Relaxed structures from a DFT study of interstitial F in amorphous In-Ga oxide (In:Ga = 3:1)

They can include metastable forms and reference structures, such as a clean host or a free molecule. Learned potentials proposed many of the starting structures, and made any amorphous part.

A periodic cell (FGa18In54O108, charge -1), relaxed in r2SCAN:
181
Lattice="13.2457 0 0 0 13.2457 0 0 0 13.2457" pbc="T T T"
O 5.595 11.786 0.003
O 10.033 4.962 0.104
In 3.648 8.277 0.077
O 1.904 11.297 0.302
In 13.087 11.313 0.254
O 6.553 1.149 0.377
Ga 7.18 8.426 0.407
O 3.524 0.195 0.5
In 12.096 5.012 0.527
In 12.866 1.702 0.69
O 11.465 10.009 0.717
O 6.485 3.757 1.013
O 3.504 6.124 0.952
O 3.667 3.251 1.105
In 8.117 5.151 1.06
O 11.844 13.12 1.065
In 9.702 0.389 1.239
O 9.053 2.426 1.416
O 0.987 5.098 1.46
In 12.24 8.175 1.67
In 5.307 13.094 1.658
In 9.346 10.114 1.806
O 1.033 8.49 1.934
O 8.549 12.064 1.862
O 1.163 1.173 1.983
Ga 7.239 2.29 1.985
O 12.19 3.333 1.966
In 2.145 12.531 1.972
In 4.821 4.887 2.091
O 3.932 8.776 2.063
O 7.402 9.036 2.106
O 11.813 6.187 2.288
O 6.614 6.016 2.441
O 0.287 11.485 2.501
In 2.096 6.815 2.556
In 2.855 2.274 2.707
O 10.33 8.398 2.76
O 9.358 4.931 2.936
O 6.654 0.837 3.046
O 5.64 11.501 2.99
Ga 0.176 4.371 3.122
Ga 4.449 10.133 3.131
O 3.602 0.412 3.212
In 10.384 3.01 3.203
In 11.937 12.632 3.211
O 10.383 0.866 3.314
Ga 10.311 6.517 3.377
O 10.616 11.026 3.494
O 2.892 11.118 3.534
O 7.205 3.252 3.695
O 4.377 3.405 3.7
O 3.646 5.942 3.682
In 1.095 9.886 3.673
In 7.524 12.158 3.72
O 1.579 3.267 3.972
O 0.856 5.846 4.037
In 6.974 8.396 3.986
O 12.618 8.67 4.085
In 7.523 5.24 4.18
O 8.643 7.127 4.308
Ga 10.986 9.433 4.287
O 12.297 3.532 4.411
O 7.9 10.23 4.568
In 5.695 2.163 4.731
O 5.088 9.271 4.71
O 2.058 8.398 4.846
O 12.552 0.349 4.95
O 11.075 6.272 5.143
In 3.932 7.427 5.148
In 3.387 12.648 5.081
In 3.012 4.385 5.193
O 6.03 6.779 5.207
O 9.83 2.912 5.297
In 0.433 2.117 5.402
O 5.317 0.2 5.456
In 0.085 7.076 5.455
O 0.822 10.926 5.602
O 8.505 12.802 5.586
In 10.432 0.863 5.881
O 10.307 9.184 5.96
O 1.962 0.674 6.073
In 11.475 4.293 6.093
In 9.464 7.204 6.247
O 8.09 5.305 6.275
O 4.334 3.136 6.379
O 2.797 6.061 6.383
In 8.766 10.684 6.378
O 6.81 2.366 6.589
O 3.448 11.208 6.613
In 0.063 12.506 6.64
O 1.584 3.373 6.745
In 6.845 0.137 6.817
In 1.917 9.535 6.772
O 12.097 2.141 6.881
Ga 6.703 6.435 6.923
In 5.16 9.994 6.862
O 11.158 12.331 6.905
O 0.191 8.393 7.023
In 8.648 3.332 7.052
O 12.943 5.562 7.064
O 3.837 8.407 7.12
O 7.639 7.974 7.331
O 6.801 11.145 7.287
In 2.987 1.97 7.636
Ga 5.775 3.601 7.716
O 9.426 1.463 7.758
O 5.437 5.472 7.779
O 10.409 4.275 7.871
Ga 0.972 4.557 8.024
O 10.263 7.349 8.17
In 11.852 8.725 8.24
In 3.603 6.559 8.268
O 9.41 10.37 8.338
O 4.128 0.385 8.406
O 0.913 12.6 8.539
Ga 10.705 11.664 8.571
O 7.474 3.847 8.738
In 3.083 11.919 8.695
O 6.85 0.153 8.832
In 11.233 2.364 8.802
O 2.081 10.02 8.945
O 4.814 2.764 9.004
O 2.441 5.039 9.042
In 11.486 5.712 9.032
O 4.686 10.418 9.025
O 12.149 10.594 8.982
O 12.884 4.121 9.28
In 8.603 8.328 9.259
O 2.018 2.3 9.555
In 6.476 11.382 9.572
O 12.493 7.375 9.711
O 4.682 7.607 9.746
O 10.334 13.034 9.719
In 8.532 0.956 9.824
F 2.123 7.696 9.828
Ga 5.215 1.075 9.877
Ga 3.565 9.105 9.959
Ga 8.418 4.586 10.141
O 9.607 2.712 10.219
O 7.796 6.502 10.17
In 0.574 10.9 10.212
In 0.948 0.63 10.329
O 12.383 1.615 10.312
O 7.466 9.706 10.343
In 3.538 3.802 10.351
O 10.144 5.275 10.552
O 2.267 12.228 10.715
O 5.122 12.64 10.818
O 6.824 1.467 10.997
O 9.956 8.562 10.969
In 5.957 6.678 11.108
In 0.23 3.432 11.167
O 7.854 12.227 11.207
O 4.364 2.072 11.443
O 5.148 4.795 11.358
In 0.339 7.448 11.413
Ga 11.033 12.877 11.429
Ga 8.633 10.549 11.547
O 12.818 12.376 11.588
O 13.111 9.581 11.694
O 3.501 9.679 11.709
O 10.412 11.083 11.68
O 7.972 4.055 11.913
O 2.236 3.988 12.003
In 9.816 6.713 12.011
O 0.058 5.415 12.088
Ga 11.251 9.394 12.091
Ga 6.492 13.085 12.183
O 0.999 1.599 12.302
In 9.858 3.022 12.3
In 6.135 3.063 12.252
In 3.643 11.733 12.284
O 9.983 0.809 12.431
O 11.937 3.097 12.633
O 1.999 7.222 12.56
O 5.66 7.958 12.741
In 2.917 2.022 12.892
O 11.657 7.574 12.855
Ga 2.025 5.436 13.136
O 8.472 9.694 13.147
O 8.119 6.898 13.198

A periodic cell (FGa18In54O108, charge -1), relaxed in HSE06:
181
Lattice="13.2457 0 0 0 13.2457 0 0 0 13.2457" pbc="T T T"
O 10.042 4.925 0.086
In 3.668 8.259 0.076
O 1.87 11.335 0.299
In 13.067 11.344 0.266
O 6.54 1.136 0.36
Ga 7.193 8.384 0.416
O 3.515 0.201 0.506
In 12.091 4.984 0.553
In 12.88 1.699 0.686
O 11.481 10.014 0.701
O 6.494 3.737 0.99
O 3.499 6.11 0.96
O 3.651 3.244 1.119
In 8.127 5.118 1.052
O 11.859 13.133 1.087
In 9.719 0.391 1.264
O 9.049 2.405 1.451
O 0.992 5.078 1.484
In 5.297 13.097 1.642
In 12.232 8.184 1.659
In 9.331 10.112 1.801
O 8.566 12.066 1.874
O 1.173 1.185 1.969
Ga 7.232 2.285 1.985
O 12.195 3.325 1.979
O 1.011 8.472 1.977
O 3.938 8.813 2.031
In 2.136 12.538 1.978
In 4.814 4.878 2.089
O 7.407 9.007 2.111
O 11.788 6.211 2.257
O 6.614 5.966 2.424
O 0.291 11.494 2.522
In 2.072 6.789 2.551
In 2.853 2.271 2.716
O 10.333 8.413 2.749
O 9.367 4.926 2.927
O 6.634 0.837 3.033
O 5.633 11.514 2.975
Ga 0.193 4.35 3.141
Ga 4.442 10.146 3.125
O 3.576 0.41 3.217
In 10.392 3.002 3.21
In 11.947 12.636 3.23
O 10.407 0.868 3.323
Ga 10.306 6.524 3.37
O 10.629 11.033 3.466
O 2.885 11.124 3.54
O 7.191 3.254 3.693
O 4.375 3.404 3.703
O 3.632 5.949 3.675
In 1.089 9.886 3.687
In 7.512 12.167 3.707
O 1.593 3.263 3.993
O 0.828 5.855 4.037
In 6.981 8.413 3.999
O 12.607 8.69 4.115
In 7.539 5.24 4.158
O 8.644 7.127 4.302
Ga 10.974 9.45 4.274
O 12.308 3.524 4.42
O 7.869 10.249 4.556
In 5.701 2.177 4.738
O 5.077 9.276 4.699
O 2.053 8.408 4.862
O 12.572 0.358 4.96
O 11.071 6.273 5.137
In 3.927 7.439 5.128
In 3.38 12.66 5.082
In 3.037 4.378 5.195
O 6.038 6.805 5.196
O 9.847 2.903 5.297
In 0.444 2.125 5.426
In 0.062 7.089 5.447
O 5.297 0.229 5.464
O 0.813 10.92 5.623
O 8.482 12.795 5.585
In 10.455 0.876 5.895
O 10.244 9.206 5.915
O 1.966 0.681 6.084
In 11.491 4.3 6.089
O 8.097 5.288 6.239
In 9.486 7.228 6.238
O 4.348 3.135 6.383
O 2.857 6.051 6.366
In 8.719 10.682 6.369
O 6.822 2.364 6.593
O 3.427 11.227 6.616
In 0.077 12.51 6.644
In 6.829 0.128 6.806
O 1.602 3.377 6.756
In 1.907 9.534 6.776
O 12.106 2.164 6.884
Ga 6.729 6.422 6.891
In 5.115 10.009 6.858
O 11.191 12.375 6.926
In 8.66 3.334 7.039
O 0.197 8.378 7.031
O 12.956 5.557 7.051
O 3.824 8.414 7.111
O 7.684 7.933 7.337
O 6.758 11.133 7.269
In 3.004 1.974 7.633
Ga 5.793 3.597 7.721
O 9.446 1.478 7.753
O 5.469 5.471 7.765
O 10.425 4.275 7.858
Ga 0.985 4.568 8.03
In 3.644 6.548 8.238
O 10.305 7.374 8.159
In 11.925 8.69 8.317
O 9.375 10.411 8.31
O 4.115 0.386 8.418
O 0.906 12.603 8.547
Ga 10.694 11.663 8.555
O 7.5 3.858 8.724
In 3.072 11.922 8.704
O 6.867 0.128 8.813
In 11.24 2.367 8.795
O 2.064 10.034 8.947
O 4.828 2.763 9.006
O 2.471 5.056 9.027
In 11.477 5.7 9.03
O 4.667 10.424 9.031
O 12.128 10.584 8.989
O 12.91 4.161 9.299
In 8.622 8.319 9.259
O 2.047 2.299 9.544
In 6.465 11.376 9.566
O 12.507 7.32 9.749
O 4.646 7.606 9.741
O 10.317 13.021 9.727
In 8.529 0.963 9.792
Ga 5.207 1.072 9.879
F 2.094 7.733 9.905
Ga 3.538 9.112 9.97
Ga 8.395 4.616 10.143
O 9.632 2.683 10.214
O 7.768 6.509 10.168
In 0.554 10.927 10.21
In 0.961 0.652 10.322
O 12.426 1.66 10.279
In 3.539 3.8 10.345
O 7.476 9.705 10.313
O 10.12 5.292 10.535
O 2.25 12.233 10.72
O 5.114 12.64 10.81
O 6.823 1.458 10.971
O 9.958 8.535 10.968
In 5.927 6.673 11.078
In 0.23 3.445 11.178
O 7.827 12.207 11.214
O 5.163 4.783 11.329
O 4.369 2.081 11.449
In 0.344 7.45 11.449
Ga 10.99 12.841 11.44
Ga 8.601 10.538 11.555
O 12.783 12.377 11.594
O 13.098 9.576 11.653
O 3.523 9.676 11.726
O 10.38 11.06 11.684
O 7.984 4.026 11.895
O 2.24 3.999 11.993
In 9.844 6.701 12.027
O 0.065 5.411 12.139
Ga 11.252 9.393 12.079
In 6.149 3.051 12.232
Ga 6.474 13.078 12.173
O 1.013 1.612 12.297
In 9.877 3.004 12.271
In 3.623 11.732 12.29
O 9.995 0.8 12.46
O 11.946 3.082 12.64
O 1.984 7.229 12.613
O 5.678 7.906 12.742
In 2.926 2.027 12.893
O 11.661 7.587 12.851
Ga 2.011 5.43 13.146
O 8.176 6.881 13.238
O 8.451 9.683 13.153
O 5.561 11.793 13.239
